Relaxed structures: P6/mmm TaB2(10-11) on Pnma CoB(001)

6 cells of TaB2(10-11) on 5 of CoB(001), with [1-210] along [1-10]; the film is strained by +2.7% and −3.9% in the plane and +0.7% along its normal. The learned potential PET-MAD placed the film on the substrate, for up to three pairs of terminations. DFT then relaxed up to 6 Å on each side of the interface, with the rest of the substrate held and the rest of the film rigid, and the same atoms of each slab alone.

The interface (132 B, 60 Co and 36 Ta atoms), relaxed in r2SCAN+rVV10:
228
Lattice="3.041 5.1057 0 -12.164 5.1057 0 0 0 38.4" pbc="T T F"
Co -0.763 1.039 7.668
B -5.322 2.393 7.684
B -2.281 2.393 7.684
B 0.76 2.393 7.684
Co -9.886 6.145 7.668
Co -6.845 6.145 7.668
Co -3.804 6.145 7.668
Co -0.763 6.145 7.668
B -8.363 7.498 7.684
B -5.322 7.498 7.684
Co -6.842 3.434 8.433
Co -3.801 3.434 8.433
Co -0.76 3.434 8.433
B -11.404 4.901 8.447
B -8.363 4.901 8.447
B -5.322 4.901 8.447
B -2.281 4.901 8.447
B 0.76 4.901 8.447
Co -9.883 8.54 8.433
Co -6.842 8.54 8.433
B -9.884 5.237 9.441
B -6.843 5.237 9.441
B -3.802 5.237 9.441
B -0.761 5.237 9.441
B 2.28 5.237 9.441
Co -2.282 1.615 9.527
Co 0.759 1.615 9.527
Co -8.364 6.721 9.527
Co -5.323 6.721 9.527
Co -2.282 6.721 9.527
B -3.801 2.729 10.434
B -0.761 2.729 10.434
Co -8.363 4.193 10.435
Co -5.322 4.193 10.435
Co -2.281 4.193 10.435
Co 0.76 4.193 10.435
B -9.883 7.835 10.434
B -6.842 7.835 10.434
B -3.801 7.835 10.434
Co -8.363 9.299 10.435
Co -0.761 0.907 11.407
B -5.321 2.384 11.403
B -2.28 2.384 11.403
B 0.761 2.384 11.403
Co -9.884 6.013 11.407
Co -6.843 6.013 11.407
Co -3.802 6.013 11.407
Co -0.761 6.013 11.407
B -8.362 7.49 11.403
B -5.321 7.49 11.403
Co -6.842 3.457 12.352
Co -3.801 3.457 12.352
Co -0.76 3.457 12.352
B -11.404 4.94 12.36
B -8.363 4.94 12.36
B -5.322 4.94 12.36
B -2.281 4.94 12.36
B 0.76 4.94 12.36
Co -9.883 8.563 12.352
Co -6.842 8.563 12.352
Co -2.281 1.649 13.341
Co 0.76 1.649 13.341
B -9.883 5.272 13.334
B -6.842 5.272 13.334
B -3.801 5.272 13.334
B -0.76 5.272 13.334
B 2.281 5.272 13.334
Co -8.363 6.754 13.341
Co -5.322 6.754 13.341
Co -2.281 6.754 13.341
B -0.738 2.713 14.32
B -3.781 2.75 14.296
Co -8.382 4.181 14.277
Co -5.31 4.18 14.286
Co -2.279 4.206 14.295
Co 0.797 4.233 14.311
B -9.886 7.85 14.299
B -6.864 7.818 14.286
B -3.81 7.805 14.266
Co -8.392 9.34 14.306
B -5.307 2.374 15.243
Co -6.855 5.963 15.216
Co -0.723 6.063 15.225
B -2.239 2.402 15.305
B 0.782 2.426 15.32
Co -3.847 6.003 15.274
Co -9.901 6.069 15.307
B -8.373 7.495 15.27
B -5.367 7.455 15.252
Co -0.713 0.909 15.375
B -2.31 4.993 16.148
Co -6.848 3.355 16.163
Co -0.712 3.472 16.218
B -8.354 4.87 16.198
B 0.78 5.047 16.239
Co -6.89 8.637 16.175
Co -3.804 3.452 16.259
B -5.34 4.836 16.252
B -11.368 5.078 16.34
Co -9.863 8.6 16.318
B -0.787 5.414 17.05
B -6.892 5.14 17.142
B -9.772 5.388 17.198
Co -5.479 6.592 17.183
Co -8.278 6.66 17.154
Co -2.251 6.748 17.179
B -3.843 5.321 17.266
Co -2.187 1.744 17.407
B 2.324 5.279 17.377
Co 0.788 1.729 17.648
B -6.896 7.796 17.869
Co -8.316 3.785 18.046
Co -2.218 4.351 18.001
B -3.861 7.393 17.991
B -3.812 2.642 18.213
Co -5.56 3.972 18.225
Co 0.499 4.505 18.198
B -0.787 2.896 18.343
B -9.866 8.744 18.326
Co -7.927 9.471 18.348
B -2.804 1.867 19.505
B -10.437 6.07 19.601
B -1.227 4.334 19.674
B -5.815 5.31 19.727
B -4.302 7.857 19.65
B -8.963 8.591 19.803
Ta -0.703 0.657 19.867
Ta -2.212 6.632 19.946
Ta -8.276 4.941 20.145
Ta -6.76 7.43 20.103
Ta 0.89 3.096 20.172
Ta -3.711 4.075 20.158
B -0.013 5.39 20.249
B -1.563 2.807 20.38
B -6.09 3.738 20.374
B -10.737 4.548 20.404
B -4.576 6.279 20.358
B -9.169 7.022 20.352
B 0.959 4.84 21.74
B -0.58 2.238 21.775
B -5.109 3.13 21.77
B -3.592 5.714 21.792
B -8.186 6.541 21.824
B -6.647 9.085 21.78
Ta -2.988 1.929 22.128
Ta -1.404 4.476 22.08
Ta -4.469 7.897 22.106
Ta -9.066 8.738 22.145
Ta -5.986 5.325 22.16
Ta -10.576 6.149 22.158
B -0.836 0.704 22.452
B 0.682 3.272 22.489
B -3.855 4.141 22.485
B -8.424 4.972 22.499
B -2.325 6.678 22.463
B -6.902 7.529 22.489
B -2.861 3.569 23.861
B -7.432 4.416 23.877
B -11.999 5.266 23.874
B -1.347 6.116 23.864
B -5.91 6.977 23.878
B -10.484 7.825 23.881
Ta -0.741 2.365 24.215
Ta -5.285 3.215 24.23
Ta 0.793 4.917 24.227
Ta -3.778 5.778 24.23
Ta -8.351 6.637 24.228
Ta -6.802 9.168 24.24
B -3.138 2.014 24.568
B -1.618 4.567 24.568
B -6.179 5.418 24.568
B -10.741 6.269 24.568
B -4.659 7.97 24.568
B -9.22 8.821 24.568
B -2.139 1.458 25.962
B -0.618 4.011 25.962
B -5.18 4.862 25.962
B -9.741 5.713 25.962
B -3.659 7.415 25.962
B -8.221 8.266 25.962
Ta -0.001 0.263 26.31
Ta 1.519 2.816 26.31
Ta -3.042 3.667 26.31
Ta -7.604 4.518 26.31
Ta -1.522 6.22 26.31
Ta -6.083 7.071 26.31
B -0.895 2.463 26.659
B -5.456 3.314 26.659
B 0.626 5.016 26.659
B -3.936 5.867 26.659
B -8.497 6.718 26.659
B -6.977 9.271 26.659
B 0.118 1.91 28.044
B -4.444 2.761 28.044
B 1.638 4.463 28.044
B -2.923 5.314 28.044
B -7.485 6.165 28.044
B -5.964 8.717 28.044
Ta -2.308 1.561 28.387
Ta -0.788 4.114 28.387
Ta -5.349 4.965 28.387
Ta -9.911 5.816 28.387
Ta -3.829 7.518 28.387
Ta -8.39 8.369 28.387
B -0.127 0.342 28.733
B 1.393 2.894 28.733
B -3.168 3.745 28.733
B -7.73 4.596 28.733
B -1.648 6.298 28.733
B -6.209 7.149 28.733
Ta -0.046 2.007 30.378
Ta -4.607 2.858 30.378
B -2.191 3.206 30.38
B -6.752 4.057 30.38
Ta 1.475 4.56 30.378
B -11.314 4.908 30.38
Ta -3.087 5.411 30.378
B -0.67 5.759 30.38
Ta -7.648 6.262 30.378
B -5.232 6.61 30.38
B -9.793 7.46 30.38
Ta -6.128 8.814 30.378
B -2.38 1.603 30.789
B -0.86 4.156 30.789
B -5.421 5.007 30.789
B -9.983 5.858 30.789
B -3.901 7.56 30.789
B -8.462 8.411 30.789

The strained slab of P6/mmm TaB2(10-11) alone (72 B and 36 Ta atoms), relaxed in r2SCAN+rVV10:
108
Lattice="3.041 5.1057 0 -12.164 5.1057 0 0 0 25.6" pbc="T T F"
B -2.939 1.923 7.251
B -1.419 4.476 7.251
B -5.98 5.327 7.251
B -10.542 6.178 7.251
B -4.46 7.88 7.251
B -9.021 8.73 7.251
B -1.606 2.87 7.569
B -6.168 3.721 7.569
B -10.729 4.572 7.567
B -0.086 5.423 7.568
B -4.647 6.274 7.568
B -9.209 7.125 7.568
Ta -0.73 0.674 7.678
Ta 0.791 3.227 7.678
Ta -3.771 4.078 7.678
Ta -8.333 4.928 7.678
Ta -2.25 6.63 7.678
Ta -6.812 7.481 7.678
B -0.631 2.329 9.333
B -5.193 3.18 9.333
B 0.89 4.882 9.333
B -3.672 5.733 9.333
B -8.233 6.584 9.333
B -6.713 9.136 9.333
Ta -3.011 1.961 9.673
Ta -1.49 4.514 9.673
Ta -6.052 5.365 9.673
Ta -10.613 6.216 9.673
Ta -4.531 7.918 9.673
Ta -9.093 8.769 9.673
B -0.863 0.755 9.999
B 0.657 3.308 9.999
B -3.905 4.159 9.999
B -8.466 5.01 9.999
B -2.384 6.712 9.999
B -6.945 7.563 9.999
B -2.882 3.587 11.404
B -7.443 4.438 11.404
B -12.005 5.289 11.404
B -1.361 6.14 11.404
B -5.923 6.991 11.404
B -10.484 7.842 11.404
Ta -0.726 2.384 11.757
Ta -5.288 3.235 11.757
Ta 0.794 4.937 11.757
Ta -3.767 5.788 11.757
Ta -8.329 6.639 11.757
Ta -6.808 9.192 11.757
B -3.149 2.034 12.104
B -1.629 4.587 12.104
B -6.19 5.438 12.104
B -10.752 6.289 12.104
B -4.67 7.991 12.104
B -9.231 8.842 12.104
B -2.15 1.479 13.497
B -0.629 4.032 13.497
B -5.191 4.883 13.497
B -9.752 5.734 13.497
B -3.67 7.436 13.497
B -8.232 8.287 13.497
Ta -0.012 0.284 13.846
Ta 1.508 2.837 13.846
Ta -3.053 3.688 13.846
Ta -7.615 4.538 13.846
Ta -1.533 6.24 13.846
Ta -6.094 7.091 13.846
B -0.906 2.483 14.194
B -5.467 3.334 14.194
B 0.615 5.036 14.194
B -3.947 5.887 14.194
B -8.508 6.738 14.194
B -6.988 9.291 14.194
B 0.107 1.93 15.579
B -4.455 2.781 15.579
B 1.627 4.483 15.579
B -2.934 5.334 15.579
B -7.496 6.185 15.579
B -5.975 8.738 15.579
Ta -2.319 1.582 15.923
Ta -0.799 4.135 15.923
Ta -5.36 4.986 15.923
Ta -9.922 5.836 15.923
Ta -3.84 7.538 15.923
Ta -8.401 8.389 15.923
B -0.138 0.362 16.269
B 1.382 2.915 16.269
B -3.179 3.766 16.269
B -7.741 4.617 16.269
B -1.659 6.319 16.269
B -6.22 7.17 16.269
Ta -0.057 2.027 17.914
Ta -4.618 2.878 17.914
B -2.202 3.226 17.915
B -6.763 4.077 17.915
Ta 1.464 4.58 17.914
B -11.325 4.928 17.915
Ta -3.098 5.431 17.914
B -0.681 5.779 17.915
Ta -7.659 6.282 17.914
B -5.243 6.63 17.915
B -9.804 7.481 17.915
Ta -6.139 8.835 17.914
B -2.391 1.624 18.324
B -0.871 4.176 18.324
B -5.432 5.027 18.324
B -9.994 5.878 18.324
B -3.912 7.58 18.324
B -8.473 8.431 18.324

The interface (132 B, 60 Co and 36 Ta atoms), relaxed in r2SCAN+rVV10:
228
Lattice="3.041 5.1057 0 -12.164 5.1057 0 0 0 38.4" pbc="T T F"
Co -6.843 3.602 7.673
Co -3.802 3.602 7.673
Co -0.761 3.602 7.673
B -11.404 4.874 7.664
B -8.363 4.874 7.664
B -5.322 4.874 7.664
B -2.281 4.874 7.664
B 0.76 4.874 7.664
Co -9.884 8.708 7.673
Co -6.843 8.708 7.673
B -0.762 0.347 8.273
B -9.885 5.453 8.273
B -6.844 5.453 8.273
B -3.803 5.453 8.273
B -0.762 5.453 8.273
Co -2.282 1.629 8.535
Co 0.758 1.629 8.535
Co -8.364 6.735 8.535
Co -5.323 6.735 8.535
Co -2.282 6.735 8.535
B -0.761 2.75 9.491
B -3.802 2.75 9.491
Co -8.363 4.141 9.543
Co -5.322 4.141 9.543
Co -2.281 4.141 9.543
Co 0.76 4.141 9.543
B -9.884 7.856 9.491
B -6.843 7.856 9.491
B -3.802 7.856 9.491
Co -8.362 9.247 9.543
Co -0.761 0.927 10.459
B -5.322 2.349 10.46
B -2.281 2.349 10.46
B 0.76 2.349 10.46
Co -9.884 6.032 10.459
Co -6.843 6.032 10.459
Co -3.803 6.032 10.459
Co -0.761 6.032 10.459
B -8.363 7.454 10.46
B -5.322 7.454 10.46
Co -6.842 3.474 11.439
Co -3.801 3.474 11.439
Co -0.76 3.474 11.439
B -11.404 4.94 11.42
B -8.363 4.94 11.42
B -5.322 4.94 11.42
B -2.281 4.94 11.42
B 0.76 4.94 11.42
Co -9.883 8.579 11.439
Co -6.842 8.579 11.439
Co -2.281 1.649 12.392
Co 0.76 1.649 12.392
B -9.883 5.272 12.385
B -6.842 5.272 12.385
B -3.801 5.272 12.385
B -0.76 5.272 12.385
B 2.281 5.272 12.385
Co -8.363 6.754 12.392
Co -5.322 6.754 12.392
Co -2.281 6.754 12.392
Co -8.363 4.201 13.344
Co -5.322 4.201 13.344
Co -2.281 4.201 13.344
Co 0.76 4.201 13.344
Co -8.363 9.307 13.344
B -3.801 2.719 13.351
B -0.76 2.719 13.351
B -9.883 7.824 13.351
B -6.842 7.824 13.351
B -3.801 7.824 13.351
Co -0.79 0.897 14.321
B -5.314 2.395 14.308
B -2.292 2.377 14.327
B 0.743 2.376 14.316
Co -9.88 6.031 14.303
Co -6.814 6.025 14.334
Co -3.791 6.013 14.334
Co -0.761 5.996 14.332
B -8.353 7.498 14.322
B -5.308 7.507 14.315
B -8.331 4.985 15.249
Co -0.793 3.419 15.312
Co -3.8 3.484 15.341
Co -6.794 3.551 15.274
B -11.431 4.902 15.264
B -2.287 4.865 15.334
B 0.727 4.886 15.309
B -5.28 4.968 15.335
Co -9.923 8.535 15.282
Co -6.822 8.588 15.27
Co 0.722 1.592 16.212
B 2.256 5.216 16.235
B -9.895 5.29 16.163
Co -2.263 6.71 16.166
Co -5.289 6.804 16.223
Co -2.304 1.56 16.272
B -0.798 5.223 16.287
B -3.771 5.324 16.327
B -6.763 5.351 16.325
Co -8.315 6.777 16.254
B -3.743 2.689 17.246
B -6.81 3.062 17.155
Co -8.315 4.411 17.183
B -9.943 7.85 17.227
Co -8.391 9.244 17.181
B -0.781 2.616 17.336
Co 0.68 4.123 17.303
B -6.823 8.041 17.277
Co -2.254 4.005 17.415
Co -5.189 4.372 17.523
B -5.313 2.491 17.893
Co -9.89 6.011 17.996
Co -3.772 6.445 18.094
B -5.283 7.744 18.06
Co -0.608 0.77 18.15
B -2.318 1.962 18.238
B 0.778 2.287 18.243
Co -6.776 6.275 18.198
B -8.431 7.516 18.226
Co -1.078 5.998 18.304
B -1.751 4.201 19.58
B -6.236 4.921 19.637
B -10.942 5.955 19.603
B -4.728 7.484 19.703
B -9.24 8.397 19.706
Ta -6.843 8.74 19.726
B -3.146 1.657 19.822
Ta 0.738 4.507 19.981
Ta -8.417 6.18 20.144
Ta -0.851 2.048 20.201
Ta -5.335 2.786 20.168
Ta -3.822 5.29 20.178
B -6.02 6.503 20.343
B -9.073 9.995 20.258
B -2.963 3.203 20.432
B -7.491 3.958 20.357
B -1.393 5.706 20.38
B -10.541 7.463 20.391
B -6.987 7.117 21.739
B 0.643 2.897 21.798
B -8.519 4.524 21.753
B 2.145 5.413 21.767
B -2.411 6.251 21.826
B -3.932 3.703 21.875
Ta -6.123 4.921 22.143
Ta -10.685 5.767 22.092
Ta -4.565 7.449 22.145
Ta -3.059 1.506 22.177
Ta -1.547 4.089 22.152
Ta -9.087 8.314 22.176
B -6.725 8.665 22.44
B -0.616 1.866 22.511
B -5.204 2.711 22.525
B 0.895 4.433 22.482
B -3.686 5.268 22.528
B -8.243 6.096 22.485
B -1.617 2.42 23.895
B -6.199 3.273 23.896
B -0.103 4.972 23.893
B -4.68 5.827 23.898
B -9.235 6.669 23.872
B -7.708 9.234 23.878
Ta 0.827 2.768 24.233
Ta -8.329 4.468 24.238
Ta 2.314 5.322 24.24
Ta -6.824 7.03 24.231
Ta -3.766 3.614 24.259
Ta -2.258 6.176 24.261
B -2.883 1.422 24.584
B -1.363 3.975 24.584
B -5.924 4.826 24.584
B -10.486 5.677 24.584
B -4.404 7.379 24.584
B -8.965 8.23 24.584
B -3.882 1.977 25.977
B -2.362 4.53 25.977
B -6.923 5.381 25.977
B -11.485 6.232 25.977
B -5.403 7.934 25.977
B -9.964 8.785 25.977
Ta -1.458 2.322 26.326
Ta -6.02 3.173 26.326
Ta 0.062 4.875 26.326
Ta -4.499 5.725 26.326
Ta -9.061 6.576 26.326
Ta -7.54 9.129 26.326
B 0.955 2.675 26.674
B -3.606 3.526 26.674
B -8.168 4.377 26.674
B 2.476 5.228 26.674
B -2.086 6.079 26.674
B -6.647 6.93 26.674
B -1.578 0.675 28.06
B -0.057 3.228 28.06
B -4.619 4.079 28.06
B -9.18 4.93 28.06
B -3.098 6.632 28.06
B -7.66 7.483 28.06
Ta -3.713 1.875 28.403
Ta -2.193 4.428 28.403
Ta -6.754 5.279 28.403
Ta -11.316 6.129 28.403
Ta -5.234 7.831 28.403
Ta -9.795 8.682 28.403
B -1.333 2.243 28.749
B -5.894 3.094 28.749
B 0.188 4.796 28.749
B -4.374 5.647 28.749
B -8.935 6.498 28.749
B -7.415 9.051 28.749
B -2.31 2.783 30.396
Ta 0.106 3.131 30.394
B -6.872 3.634 30.396
Ta -4.455 3.982 30.394
Ta -9.017 4.833 30.394
B -0.79 5.336 30.396
Ta 1.627 5.684 30.394
B -5.351 6.187 30.396
Ta -2.935 6.535 30.394
B -9.913 7.038 30.396
Ta -7.496 7.386 30.394
B -8.392 9.591 30.396
B -3.641 1.833 30.805
B -2.121 4.386 30.805
B -6.682 5.237 30.805
B -11.244 6.088 30.805
B -5.162 7.789 30.805
B -9.723 8.64 30.805
